Relaxed structures from a DFT study of gaseous AlMe3(OH2); name: aquatrimethylaluminium

They can include metastable forms and fragments. An ion may have rearranged or come apart. Learned potentials proposed many of the starting structures.

The neutral form of AlMe3(OH2) (1 Al, 3 C, 11 H and 1 O atoms, singlet), relaxed in ωB97X-D3(BJ):
16
pbc="F F F"
Al 0.066 -0.172 0.043
C 1.52 -1.162 -0.83
H 1.672 -2.15 -0.359
H 1.319 -1.351 -1.899
H 2.487 -0.632 -0.768
C -1.793 -0.718 -0.348
H -2.551 -0.01 0.034
H -2.019 -1.691 0.125
H -1.983 -0.859 -1.428
C 0.43 0.659 1.799
H 1.381 1.221 1.821
H -0.37 1.342 2.139
H 0.521 -0.115 2.582
O 0.021 1.591 -1.038
H 0.154 2.339 -0.438
H -0.854 1.708 -1.434

The cation of AlMe3(OH2) (1 Al, 3 C, 11 H and 1 O atoms, charge +1, doublet), relaxed in ωB97X-D3(BJ):
16
pbc="F F F"
Al -0.26 0.117 0.199
C 1.422 -1.213 -0.703
H 1.293 -2.046 -0.001
H 1.029 -1.339 -1.718
H 2.274 -0.543 -0.546
C -1.812 -0.829 -0.444
H -2.73 -0.305 -0.125
H -1.859 -1.847 -0.024
H -1.845 -0.926 -1.542
C 0.589 0.676 1.837
H 1.549 1.194 1.679
H -0.076 1.362 2.391
H 0.786 -0.186 2.495
O -0.096 1.639 -0.978
H -0.652 1.793 -1.758
H 0.387 2.452 -0.761

The anion of AlMe3(OH2) (1 Al, 3 C, 11 H and 1 O atoms, charge -1, doublet), relaxed in ωB97X-D3(BJ):
16
pbc="F F F"
Al 0.028 -0.017 0.021
C 1.455 -1.071 -0.874
H 1.564 -2.065 -0.399
H 1.237 -1.249 -1.943
H 2.44 -0.573 -0.819
C -1.805 -0.731 -0.236
H -2.579 -0.045 0.153
H -1.931 -1.697 0.293
H -2.038 -0.91 -1.301
C 0.433 0.567 1.876
H 1.412 1.075 1.951
H -0.329 1.264 2.271
H 0.461 -0.301 2.563
O 0.106 1.672 -0.955
H -0.468 2.42 -0.664
H 0.015 1.662 -1.938
